Relaxed structures from a DFT study of Si(OEt)4 adsorbed on Ge(100)-(2×1), with one Cl on each dimer atom

They can include metastable forms and reference structures, such as a clean host or a free molecule. Learned potentials proposed many of the starting structures, and made any amorphous part.

A slab (C8Cl8Ge56H36O4Si), relaxed in r2SCAN+rVV10 with the first 32 atoms held:
113
Lattice="11.3135 0 0 0 11.3135 0 0 0 35" pbc="T T F"
H 3.676 0.848 5.005
H 9.331 0.846 5
H 4.809 1.98 5.005
H 10.467 1.982 5
H 0.846 3.675 5
H 6.505 3.676 5.005
H 1.982 4.811 5
H 7.637 4.809 5.005
H 3.675 6.503 5
H 9.333 6.505 5.005
H 4.811 7.639 5
H 10.465 7.637 5.005
H 0.848 9.333 5.005
H 6.503 9.331 5
H 1.98 10.465 5.005
H 7.639 10.467 5
Ge 2.828 0 5.937
Ge 8.485 0 5.937
Ge 0 2.828 5.937
Ge 5.657 2.828 5.937
Ge 2.828 5.657 5.937
Ge 8.485 5.657 5.937
Ge 0 8.485 5.937
Ge 5.657 8.485 5.937
Ge 1.414 1.414 7.351
Ge 7.071 1.414 7.351
Ge 4.243 4.243 7.351
Ge 9.899 4.243 7.351
Ge 1.414 7.071 7.351
Ge 7.071 7.071 7.351
Ge 4.243 9.899 7.351
Ge 9.899 9.899 7.351
Ge 11.294 0.019 8.757
Ge 2.81 2.847 8.759
Ge 8.505 2.809 8.756
Ge 0.02 5.637 8.758
Ge 5.637 5.676 8.757
Ge 2.847 8.466 8.757
Ge 8.466 8.505 8.759
Ge 5.676 11.294 8.758
Ge 4.243 1.412 10.096
Ge 7.07 4.241 10.09
Ge 9.901 7.072 10.093
Ge 1.415 9.9 10.093
Ge 9.899 1.415 10.242
Ge 1.414 4.242 10.243
Ge 4.241 7.071 10.241
Ge 7.071 9.901 10.244
Ge 5.658 2.827 11.467
Ge 8.484 5.656 11.461
Ge 0.002 8.488 11.468
Ge 2.828 11.311 11.472
Ge 8.486 0.003 11.698
Ge -0.001 2.827 11.698
Ge 2.829 5.656 11.696
Ge 5.654 8.485 11.695
Ge 1.477 1.35 13.013
Ge 7.01 1.48 13.014
Ge 4.308 4.179 13.005
Ge 9.831 4.304 13.005
Ge 7.13 7.005 12.999
Ge 1.352 7.135 13.009
Ge 9.964 9.841 13.01
Ge 4.179 9.959 13.015
Ge 10.78 6.185 14.246
Ge 5.133 0.524 14.261
Ge 3.351 2.309 14.261
Ge 7.955 3.361 14.266
Ge 6.169 5.145 14.265
Ge 8.999 7.966 14.25
Ge 2.307 9.002 14.274
Ge 0.524 10.791 14.272
Cl 0.009 0.009 16.293
Cl 2.866 2.827 16.288
Cl 8.498 2.837 16.287
Cl 5.632 5.696 16.265
Cl 11.281 5.672 16.275
Cl 2.824 8.46 16.293
Cl 8.479 8.481 16.273
Cl 5.647 11.312 16.287
H 5.595 2.889 17.581
H 5.558 8.395 17.801
H 2.164 5.092 18.149
H 0.258 3.503 18.397
C 5.671 3.12 18.647
H 6.45 3.882 18.761
H 6.861 7.967 18.918
C 5.854 8.38 18.851
H 6.946 1.442 19.075
H 1.727 2.825 19.122
O 4.403 3.637 19.055
C 1.659 4.974 19.115
C 0.986 3.622 19.203
H 0.926 5.781 19.204
O 4.878 6.214 19.159
H 5.874 9.409 19.217
H 5.219 1.131 19.32
C 6.009 1.875 19.435
H 3.876 7.965 19.605
C 4.89 7.552 19.667
Si 4.196 4.972 19.958
H 0.466 3.519 20.157
O 2.596 5.138 20.185
H 6.119 2.105 20.496
H 5.186 7.54 20.721
O 4.899 4.904 21.42
H 3.836 3.22 22.029
C 4.414 4.048 22.459
H 2.694 5.242 22.941
H 5.29 3.619 22.952
C 3.57 4.829 23.441
H 4.148 5.649 23.868
H 3.236 4.181 24.254

A slab (C8Cl8Ge56H36O4Si), relaxed in r2SCAN+rVV10 with the first 32 atoms held:
113
Lattice="11.3135 0 0 0 11.3135 0 0 0 35" pbc="T T F"
H 3.676 0.848 5.005
H 9.331 0.846 5
H 4.809 1.98 5.005
H 10.467 1.982 5
H 0.846 3.675 5
H 6.505 3.676 5.005
H 1.982 4.811 5
H 7.637 4.809 5.005
H 3.675 6.503 5
H 9.333 6.505 5.005
H 4.811 7.639 5
H 10.465 7.637 5.005
H 0.848 9.333 5.005
H 6.503 9.331 5
H 1.98 10.465 5.005
H 7.639 10.467 5
Ge 2.828 0 5.937
Ge 8.485 0 5.937
Ge 0 2.828 5.937
Ge 5.657 2.828 5.937
Ge 2.828 5.657 5.937
Ge 8.485 5.657 5.937
Ge 0 8.485 5.937
Ge 5.657 8.485 5.937
Ge 1.414 1.414 7.351
Ge 7.071 1.414 7.351
Ge 4.243 4.243 7.351
Ge 9.899 4.243 7.351
Ge 1.414 7.071 7.351
Ge 7.071 7.071 7.351
Ge 4.243 9.899 7.351
Ge 9.899 9.899 7.351
Ge 11.294 0.019 8.756
Ge 2.809 2.848 8.757
Ge 8.505 2.808 8.757
Ge 0.019 5.637 8.758
Ge 5.638 5.675 8.757
Ge 2.848 8.466 8.757
Ge 8.466 8.504 8.758
Ge 5.675 11.294 8.758
Ge 4.24 1.413 10.095
Ge 7.071 4.241 10.092
Ge 9.9 7.07 10.094
Ge 1.415 9.9 10.092
Ge 9.9 1.413 10.242
Ge 1.415 4.241 10.243
Ge 4.243 7.07 10.241
Ge 7.071 9.898 10.242
Ge 2.824 0 11.47
Ge 5.656 2.827 11.466
Ge 8.486 5.654 11.466
Ge 0.003 8.486 11.466
Ge 0.002 2.825 11.697
Ge 2.83 5.657 11.695
Ge 5.656 8.483 11.695
Ge 8.487 11.311 11.694
Ge 1.472 1.348 13.018
Ge 7.011 1.476 13.004
Ge 4.307 4.181 13.009
Ge 9.836 4.301 13.006
Ge 7.132 7.005 13.007
Ge 1.355 7.136 13.008
Ge 9.967 9.837 13.007
Ge 4.176 9.958 13.007
Ge 9.013 7.957 14.247
Ge 5.135 0.52 14.25
Ge 3.356 2.304 14.256
Ge 7.966 3.343 14.261
Ge 6.186 5.127 14.26
Ge 10.796 6.175 14.252
Ge 2.303 9.009 14.27
Ge 0.515 10.791 14.281
Cl 5.63 0.002 16.281
Cl 11.279 0 16.292
Cl 2.876 2.806 16.294
Cl 8.444 2.845 16.29
Cl 5.675 5.64 16.289
Cl 0.004 5.662 16.277
Cl 2.837 8.481 16.287
Cl 8.504 8.47 16.275
H 0.115 2.671 17.473
H 7.888 0.194 18.072
H 5.856 2.936 18.113
H 6.773 9.289 18.397
C 11.182 2.846 18.524
H 10.542 3.734 18.566
H 9.061 10.292 18.588
C 8.172 10.849 18.903
O 10.454 1.7 18.976
H 1.697 3.893 18.95
C 5.816 2.702 19.178
H 5.851 1.617 19.294
H 1.756 2.154 19.296
C 1.126 3.045 19.34
C 7.041 9.911 19.254
O 8.217 2.938 19.351
H 4.862 3.059 19.573
H 6.156 10.472 19.559
H 6.925 4.443 19.803
C 6.971 3.356 19.907
Si 9.177 1.787 19.979
O 8.503 0.311 20.055
H 7.332 9.258 20.078
H 0.881 3.248 20.384
H 6.941 3.124 20.978
H 11.248 0.092 21.352
O 9.517 2.207 21.51
H 0.707 1.436 22.207
C 11.25 0.667 22.281
C 9.893 1.286 22.536
H 9.128 0.507 22.616
H 0.2 11.306 23.098
H 9.898 1.855 23.468

A slab (C8Cl8Ge56H36O4Si), relaxed in r2SCAN+rVV10 with the first 32 atoms held:
113
Lattice="11.3135 0 0 0 11.3135 0 0 0 35" pbc="T T F"
H 3.676 0.848 5.005
H 9.331 0.846 5
H 4.809 1.98 5.005
H 10.467 1.982 5
H 0.846 3.675 5
H 6.505 3.676 5.005
H 1.982 4.811 5
H 7.637 4.809 5.005
H 3.675 6.503 5
H 9.333 6.505 5.005
H 4.811 7.639 5
H 10.465 7.637 5.005
H 0.848 9.333 5.005
H 6.503 9.331 5
H 1.98 10.465 5.005
H 7.639 10.467 5
Ge 2.828 0 5.937
Ge 8.485 0 5.937
Ge 0 2.828 5.937
Ge 5.657 2.828 5.937
Ge 2.828 5.657 5.937
Ge 8.485 5.657 5.937
Ge 0 8.485 5.937
Ge 5.657 8.485 5.937
Ge 1.414 1.414 7.351
Ge 7.071 1.414 7.351
Ge 4.243 4.243 7.351
Ge 9.899 4.243 7.351
Ge 1.414 7.071 7.351
Ge 7.071 7.071 7.351
Ge 4.243 9.899 7.351
Ge 9.899 9.899 7.351
Ge 11.293 0.019 8.758
Ge 2.81 2.848 8.757
Ge 8.504 2.81 8.756
Ge 0.02 5.637 8.756
Ge 5.638 5.676 8.758
Ge 2.848 8.465 8.756
Ge 8.465 8.505 8.757
Ge 5.676 11.295 8.757
Ge 4.244 1.416 10.094
Ge 7.072 4.242 10.095
Ge 9.9 7.07 10.09
Ge 1.415 9.897 10.091
Ge 9.897 1.415 10.241
Ge 1.415 4.244 10.242
Ge 4.243 7.072 10.242
Ge 7.07 9.901 10.242
Ge 5.659 2.828 11.471
Ge 8.488 5.658 11.466
Ge 0.001 8.482 11.464
Ge 2.829 11.311 11.462
Ge 8.482 0.002 11.697
Ge 11.311 2.829 11.692
Ge 2.829 5.658 11.696
Ge 5.656 8.487 11.696
Ge 1.478 1.352 12.996
Ge 7.005 1.474 13.018
Ge 4.304 4.18 13.008
Ge 9.837 4.307 13.009
Ge 7.136 7.009 13.004
Ge 1.351 7.134 13.01
Ge 9.961 9.834 13.001
Ge 4.181 9.966 13.009
Ge 0.517 10.796 14.25
Ge 5.123 0.529 14.27
Ge 3.34 2.311 14.256
Ge 7.963 3.353 14.261
Ge 6.179 5.138 14.257
Ge 10.791 6.18 14.265
Ge 9.007 7.964 14.261
Ge 2.304 9.013 14.257
Cl 5.601 0.033 16.306
Cl 11.274 0.012 16.262
Cl 2.802 2.809 16.27
Cl 8.501 2.844 16.283
Cl 0 5.662 16.29
Cl 5.669 5.69 16.273
Cl 2.838 8.492 16.277
Cl 8.487 8.493 16.28
H 5.612 2.76 17.62
H 0.087 2.879 17.808
H 2.179 0.276 18.173
H 1.189 9.337 18.602
C 5.399 3.007 18.665
H 4.804 3.926 18.667
C 11.287 2.805 18.891
H 3.375 10.513 18.902
H 7.28 3.992 18.986
C 2.426 11.029 19.083
H 0.03 1.752 19.174
O 4.637 1.926 19.205
O 2.349 3.159 19.197
H 10.296 3.182 19.159
H 0.982 4.662 19.327
H 7.275 2.273 19.42
C 6.686 3.192 19.436
C 1.33 10.046 19.419
C 1.051 3.604 19.595
H 0.385 10.567 19.588
Si 3.251 2.093 20.034
O 2.593 0.616 20.182
H 1.581 9.491 20.324
H 6.481 3.454 20.474
H 0.947 3.532 20.683
O 3.398 2.68 21.541
H 5.474 0.934 21.846
H 3.118 0.997 22.707
C 5.206 1.539 22.714
C 3.736 1.9 22.689
H 5.824 2.438 22.71
H 5.437 0.967 23.615
H 3.475 2.508 23.559

A slab (C8Cl8Ge56H36O4Si), relaxed in r2SCAN+rVV10 with the first 32 atoms held:
113
Lattice="11.3135 0 0 0 11.3135 0 0 0 35" pbc="T T F"
H 3.676 0.848 5.005
H 9.331 0.846 5
H 4.809 1.98 5.005
H 10.467 1.982 5
H 0.846 3.675 5
H 6.505 3.676 5.005
H 1.982 4.811 5
H 7.637 4.809 5.005
H 3.675 6.503 5
H 9.333 6.505 5.005
H 4.811 7.639 5
H 10.465 7.637 5.005
H 0.848 9.333 5.005
H 6.503 9.331 5
H 1.98 10.465 5.005
H 7.639 10.467 5
Ge 2.828 0 5.937
Ge 8.485 0 5.937
Ge 0 2.828 5.937
Ge 5.657 2.828 5.937
Ge 2.828 5.657 5.937
Ge 8.485 5.657 5.937
Ge 0 8.485 5.937
Ge 5.657 8.485 5.937
Ge 1.414 1.414 7.351
Ge 7.071 1.414 7.351
Ge 4.243 4.243 7.351
Ge 9.899 4.243 7.351
Ge 1.414 7.071 7.351
Ge 7.071 7.071 7.351
Ge 4.243 9.899 7.351
Ge 9.899 9.899 7.351
Ge 11.294 0.019 8.758
Ge 2.809 2.847 8.756
Ge 8.505 2.809 8.758
Ge 0.019 5.638 8.757
Ge 5.638 5.677 8.757
Ge 2.847 8.467 8.759
Ge 8.466 8.504 8.757
Ge 5.677 11.293 8.756
Ge 4.241 1.411 10.089
Ge 7.072 4.244 10.093
Ge 9.899 7.072 10.092
Ge 1.412 9.9 10.097
Ge 9.902 1.414 10.244
Ge 1.414 4.242 10.241
Ge 4.243 7.071 10.242
Ge 7.072 9.899 10.242
Ge 2.828 0.002 11.47
Ge 5.654 2.826 11.459
Ge 8.487 5.658 11.467
Ge 11.308 8.487 11.47
Ge 0.003 2.829 11.699
Ge 2.828 5.654 11.694
Ge 5.66 8.484 11.695
Ge 8.487 11.312 11.696
Ge 1.481 1.355 13.017
Ge 7.011 1.481 12.998
Ge 4.309 4.178 13.002
Ge 9.838 4.307 13.009
Ge 7.138 7.009 13.008
Ge 1.349 7.132 13.004
Ge 9.959 9.837 13.019
Ge 4.182 9.961 13.007
Ge 5.143 0.522 14.252
Ge 3.36 2.308 14.268
Ge 7.96 3.355 14.253
Ge 6.175 5.139 14.256
Ge 10.791 6.183 14.263
Ge 9.002 7.964 14.277
Ge 2.304 9.007 14.254
Ge 0.524 10.792 14.264
Cl 2.854 2.82 16.299
Cl 8.497 2.804 16.265
Cl 5.631 5.619 16.271
Cl 0.023 5.666 16.282
Cl 8.461 8.442 16.302
Cl 2.809 8.478 16.279
Cl 0.019 11.293 16.295
Cl 5.696 11.299 16.264
H 8.481 5.776 17.585
H 2.906 5.644 17.844
H 5.02 8.311 18.12
H 3.986 10.555 18.511
H 7.605 4.661 18.631
C 8.235 5.556 18.627
H 6.21 9.44 18.775
C 2.807 5.759 18.925
H 10.073 4.513 19.003
C 5.28 8.907 19.005
O 7.501 6.676 19.129
H 1.833 5.363 19.226
O 5.194 5.497 19.2
H 2.83 6.824 19.162
C 4.17 9.875 19.343
H 3.883 3.956 19.414
C 9.497 5.337 19.431
H 10.117 6.235 19.421
C 3.921 5.025 19.64
H 3.245 9.338 19.559
Si 6.133 6.558 19.997
O 5.505 8.051 20.126
H 4.437 10.463 20.223
H 9.257 5.09 20.466
H 3.834 5.139 20.726
O 6.307 6.002 21.512
H 8.248 7.912 21.728
H 8.757 6.445 22.576
C 6.633 6.811 22.644
C 8.068 7.29 22.607
H 5.946 7.662 22.688
H 6.458 6.188 23.524
H 8.289 7.882 23.497

The free adsorbate (C8H20O4Si), relaxed in r2SCAN+rVV10:
33
C8H20O4Si
Si 0.013 0.064 -0.101
C -0.719 -0.088 3.389
C 0.091 -0.894 2.398
O 0.644 -0.042 1.392
H -1.559 0.392 2.887
H -0.098 0.684 3.847
H -1.106 -0.735 4.179
H -0.529 -1.672 1.938
H 0.93 -1.39 2.893
C -3.254 -1.066 -0.944
C -2.509 0.248 -1.005
O -1.578 0.347 0.076
H -3.995 -1.121 -1.745
H -2.559 -1.899 -1.055
H -3.77 -1.165 0.012
H -1.989 0.35 -1.965
H -3.198 1.091 -0.91
C 1.738 3.399 -1.338
C 1.014 2.543 -0.328
O 0.822 1.238 -0.878
H 2.707 2.963 -1.582
H 1.157 3.481 -2.258
H 1.899 4.402 -0.939
H 1.59 2.461 0.6
H 0.04 2.98 -0.078
C 2.257 -2.423 -0.561
C 1.374 -1.74 -1.584
O 0.153 -1.281 -1.001
H 1.726 -3.253 -0.092
H 3.156 -2.816 -1.041
H 2.561 -1.723 0.219
H 1.897 -0.897 -2.047
H 1.093 -2.438 -2.376
